Relaxed surfaces of MnNi3Ge2 (P21/m)

Miller indices refer to the conventional cell with roughly a = 5.6 Å, b = 3.8 Å, c = 7.2 Å, beta = 90.3°. A slab's termination, or an adsorbate's site, needn't be the most stable one. Unless it was free, the lattice is the bulk crystal's, which may come from another functional.

A (010) slab (16 Ge, 8 Mn and 24 Ni atoms), relaxed in RPBE:
48
Lattice="7.272 0 0 -0.1234 11.2085 0 0 0 20.0139" pbc="T T F"
Ge 4.376 1.404 6.909
Ge 6.557 3.982 6.943
Ge 4.315 7.008 6.909
Ge 6.496 9.586 6.943
Mn 2.062 0.194 7.169
Ni 4.122 3.772 7.215
Mn 2.001 5.798 7.169
Ni 4.06 9.376 7.215
Ni 6.711 0.884 7.261
Ni 1.46 2.977 7.311
Ni 6.649 6.488 7.261
Ni 1.399 8.581 7.311
Ni 3.172 1.821 9.022
Ni 5.731 2.664 9.019
Ni 0.378 4.759 9.026
Mn 5.068 5.41 8.974
Ni 3.111 7.426 9.022
Ni 5.669 8.268 9.019
Ni 0.316 10.363 9.026
Mn 5.007 11.014 8.974
Ge 0.738 1.607 9.087
Ge 2.712 4.177 9.07
Ge 0.676 7.211 9.087
Ge 2.651 9.781 9.07
Ge 4.498 1.428 10.944
Ge 6.473 3.998 10.927
Ge 4.436 7.032 10.944
Ge 6.411 9.602 10.927
Mn 2.142 0.195 11.04
Ni 6.832 0.845 10.988
Ni 1.48 2.94 10.995
Ni 4.038 3.783 10.992
Mn 2.08 5.799 11.04
Ni 6.771 6.449 10.988
Ni 1.418 8.544 10.995
Ni 3.976 9.387 10.992
Ni 5.75 2.628 12.703
Ni 5.688 8.232 12.703
Ni 3.088 1.832 12.799
Ni 0.499 4.72 12.753
Mn 5.148 5.41 12.845
Ni 3.027 7.436 12.799
Ni 0.438 10.325 12.753
Mn 5.086 11.015 12.845
Ge 0.653 1.622 13.071
Ge 2.834 4.2 13.105
Ge 0.591 7.226 13.071
Ge 2.772 9.805 13.105

A (010) slab with H added as an adsorbate (16 Ge, 1 H, 8 Mn and 24 Ni atoms, net moment 0.1 μB), relaxed in RPBE with the first 24 atoms held:
49
Lattice="7.272 0 0 -0.1234 11.2085 0 0 0 20.0139" pbc="T T F"
Ge 4.376 1.404 5.659
Ge 6.557 3.982 5.693
Ge 4.315 7.008 5.659
Ge 6.496 9.586 5.693
Mn 2.062 0.194 5.919
Mn 2.001 5.798 5.919
Ni 6.711 0.884 6.011
Ni 4.122 3.772 5.965
Ni 6.649 6.488 6.011
Ni 4.06 9.376 5.965
Ni 1.46 2.977 6.061
Ni 1.399 8.581 6.061
Mn 5.068 5.41 7.724
Mn 5.007 11.014 7.724
Ge 0.738 1.607 7.837
Ni 3.172 1.821 7.772
Ni 5.731 2.664 7.769
Ge 2.712 4.177 7.82
Ni 0.378 4.759 7.776
Ge 0.676 7.211 7.837
Ni 3.111 7.426 7.772
Ni 5.669 8.268 7.769
Ge 2.651 9.781 7.82
Ni 0.316 10.363 7.776
Ni 4.068 9.403 9.613
Ge 4.617 1.479 9.701
Ge 6.449 4.171 9.655
Mn 1.899 5.713 9.668
Ge 6.506 9.461 9.718
Ni 6.929 0.741 9.808
Ni 1.366 2.98 9.793
Ni 4.028 3.811 9.784
Ni 6.634 6.667 9.761
Ge 4.193 6.993 9.844
Ni 1.566 8.382 9.817
Mn 2.301 0.082 9.909
Ni 6.123 2.695 11.44
Ni 3.185 1.976 11.481
Ni 5.356 8.29 11.529
Mn 5.021 10.948 11.52
Ni 0.388 4.993 11.596
Ni 0.557 10.057 11.562
Mn 5.12 5.366 11.703
Ge 0.873 1.367 11.818
Ge 2.662 4.246 11.833
Ni 2.656 6.722 11.782
Ge 2.951 9.231 11.838
Ge 0.316 7.441 11.961
H 6.426 4.093 12.457

A (010) slab with Cl added as an adsorbate (1 Cl, 16 Ge, 8 Mn and 24 Ni atoms, net moment 0.2 μB), relaxed in RPBE with the first 24 atoms held:
49
Lattice="7.272 0 0 -0.1234 11.2085 0 0 0 20.0139" pbc="T T F"
Ge 4.376 1.404 5.659
Ge 6.557 3.982 5.693
Ge 4.315 7.008 5.659
Ge 6.496 9.586 5.693
Mn 2.062 0.194 5.919
Mn 2.001 5.798 5.919
Ni 6.711 0.884 6.011
Ni 4.122 3.772 5.965
Ni 6.649 6.488 6.011
Ni 4.06 9.376 5.965
Ni 1.46 2.977 6.061
Ni 1.399 8.581 6.061
Mn 5.068 5.41 7.724
Mn 5.007 11.014 7.724
Ge 0.738 1.607 7.837
Ni 3.172 1.821 7.772
Ni 5.731 2.664 7.769
Ge 2.712 4.177 7.82
Ni 0.378 4.759 7.776
Ge 0.676 7.211 7.837
Ni 3.111 7.426 7.772
Ni 5.669 8.268 7.769
Ge 2.651 9.781 7.82
Ni 0.316 10.363 7.776
Ni 1.616 2.931 9.629
Ni 6.721 0.988 9.735
Ge 6.548 3.925 9.713
Mn 1.982 5.769 9.72
Ni 6.76 6.352 9.672
Ge 4.436 6.894 9.716
Ge 6.304 9.728 9.695
Mn 2.201 0.226 9.799
Ge 4.386 1.696 9.761
Ni 3.893 9.258 9.788
Ni 4.056 4.125 9.877
Ni 1.211 8.508 9.875
Ni 5.844 8.102 11.33
Ni 0.359 10.582 11.453
Mn 4.772 11.057 11.512
Ni 5.733 2.777 11.582
Ni 0.741 4.289 11.617
Ni 3.04 7.272 11.57
Ge 0.702 1.779 11.734
Ni 3.009 2.466 11.683
Mn 5.548 5.458 11.801
Ge 2.495 9.591 11.779
Ge 0.62 6.879 11.862
Ge 3.044 4.84 12.09
Cl 4.464 1.484 13.279

A (010) slab (16 Ge, 8 Mn and 24 Ni atoms, net moment 0.3 μB), relaxed in RPBE with the first 24 atoms held:
48
Lattice="7.272 0 0 -0.1234 11.2085 0 0 0 20.0139" pbc="T T F"
Ge 4.376 1.404 5.659
Ge 6.557 3.982 5.693
Ge 4.315 7.008 5.659
Ge 6.496 9.586 5.693
Mn 2.062 0.194 5.919
Mn 2.001 5.798 5.919
Ni 6.711 0.884 6.011
Ni 4.122 3.772 5.965
Ni 6.649 6.488 6.011
Ni 4.06 9.376 5.965
Ni 1.46 2.977 6.061
Ni 1.399 8.581 6.061
Mn 5.068 5.41 7.724
Mn 5.007 11.014 7.724
Ge 0.738 1.607 7.837
Ni 3.172 1.821 7.772
Ni 5.731 2.664 7.769
Ge 2.712 4.177 7.82
Ni 0.378 4.759 7.776
Ge 0.676 7.211 7.837
Ni 3.111 7.426 7.772
Ni 5.669 8.268 7.769
Ge 2.651 9.781 7.82
Ni 0.316 10.363 7.776
Ni 1.512 2.966 9.586
Ni 6.743 0.916 9.732
Ge 6.535 4.015 9.703
Ni 6.734 6.442 9.678
Ge 4.386 6.856 9.732
Ni 3.914 9.226 9.749
Ge 6.365 9.635 9.683
Mn 2.201 0.234 9.835
Ge 4.41 1.658 9.776
Ni 4.048 4.105 9.85
Mn 1.938 5.734 9.765
Ni 1.284 8.473 9.898
Ni 5.75 8.111 11.378
Mn 4.845 10.979 11.413
Ni 2.96 2.427 11.542
Ni 5.721 2.771 11.499
Ni 0.377 10.523 11.471
Ni 3.017 7.204 11.616
Ni 0.722 4.263 11.652
Ge 0.648 1.752 11.759
Mn 5.542 5.449 11.81
Ge 2.584 9.584 11.795
Ge 0.571 6.897 11.885
Ge 3.065 4.736 12.114

A (010) slab with Cl added as an adsorbate (1 Cl, 16 Ge, 8 Mn and 24 Ni atoms, net moment 0.1 μB), relaxed in RPBE with the first 24 atoms held:
49
Lattice="7.272 0 0 -0.1234 11.2085 0 0 0 20.0139" pbc="T T F"
Ge 4.376 1.404 5.659
Ge 6.557 3.982 5.693
Ge 4.315 7.008 5.659
Ge 6.496 9.586 5.693
Mn 2.062 0.194 5.919
Mn 2.001 5.798 5.919
Ni 6.711 0.884 6.011
Ni 4.122 3.772 5.965
Ni 6.649 6.488 6.011
Ni 4.06 9.376 5.965
Ni 1.46 2.977 6.061
Ni 1.399 8.581 6.061
Mn 5.068 5.41 7.724
Mn 5.007 11.014 7.724
Ge 0.738 1.607 7.837
Ni 3.172 1.821 7.772
Ni 5.731 2.664 7.769
Ge 2.712 4.177 7.82
Ni 0.378 4.759 7.776
Ge 0.676 7.211 7.837
Ni 3.111 7.426 7.772
Ni 5.669 8.268 7.769
Ge 2.651 9.781 7.82
Ni 0.316 10.363 7.776
Mn 1.989 5.767 9.605
Ge 4.576 1.413 9.695
Ge 6.475 4.132 9.736
Ni 4.08 9.522 9.655
Ge 6.512 9.461 9.735
Mn 2.265 0.135 9.821
Ni 6.907 0.709 9.751
Ni 4.046 3.765 9.767
Ni 6.656 6.686 9.755
Ge 4.23 7.109 9.8
Ni 1.581 8.431 9.788
Ni 1.411 2.967 9.9
Ni 6.069 2.549 11.419
Ni 0.499 5.133 11.512
Ni 0.612 10.103 11.539
Ni 3.214 2.005 11.598
Mn 5.12 5.482 11.601
Ni 5.35 8.323 11.554
Ni 2.684 6.788 11.739
Mn 5.1 10.98 11.65
Ge 0.896 1.34 11.765
Ge 2.719 4.318 11.786
Ge 2.949 9.259 11.845
Ge 0.337 7.52 11.97
Cl 4.818 1.524 13.284

A (010) slab (16 Ge, 8 Mn and 24 Ni atoms, net moment 0.1 μB), relaxed in RPBE with the first 24 atoms held:
48
Lattice="7.272 0 0 -0.1234 11.2085 0 0 0 20.0139" pbc="T T F"
Ge 4.376 1.404 5.659
Ge 6.557 3.982 5.693
Ge 4.315 7.008 5.659
Ge 6.496 9.586 5.693
Mn 2.062 0.194 5.919
Mn 2.001 5.798 5.919
Ni 6.711 0.884 6.011
Ni 4.122 3.772 5.965
Ni 6.649 6.488 6.011
Ni 4.06 9.376 5.965
Ni 1.46 2.977 6.061
Ni 1.399 8.581 6.061
Mn 5.068 5.41 7.724
Mn 5.007 11.014 7.724
Ge 0.738 1.607 7.837
Ni 3.172 1.821 7.772
Ni 5.731 2.664 7.769
Ge 2.712 4.177 7.82
Ni 0.378 4.759 7.776
Ge 0.676 7.211 7.837
Ni 3.111 7.426 7.772
Ni 5.669 8.268 7.769
Ge 2.651 9.781 7.82
Ni 0.316 10.363 7.776
Mn 1.985 5.751 9.624
Ni 4.078 9.505 9.641
Ni 6.905 0.694 9.746
Ge 4.566 1.412 9.681
Ge 6.461 4.195 9.722
Ge 6.523 9.442 9.721
Ni 1.35 2.992 9.83
Ni 4.042 3.775 9.773
Ni 6.653 6.71 9.77
Ge 4.219 7.103 9.822
Ni 1.591 8.416 9.809
Mn 2.244 0.106 9.883
Ni 6.01 2.543 11.325
Ni 3.162 1.972 11.488
Ni 0.49 5.122 11.529
Mn 5.111 5.47 11.633
Ni 5.356 8.351 11.56
Ni 0.567 10.074 11.569
Mn 5.11 11 11.587
Ge 0.809 1.365 11.802
Ge 2.712 4.272 11.81
Ni 2.679 6.77 11.758
Ge 2.961 9.281 11.855
Ge 0.331 7.512 11.99
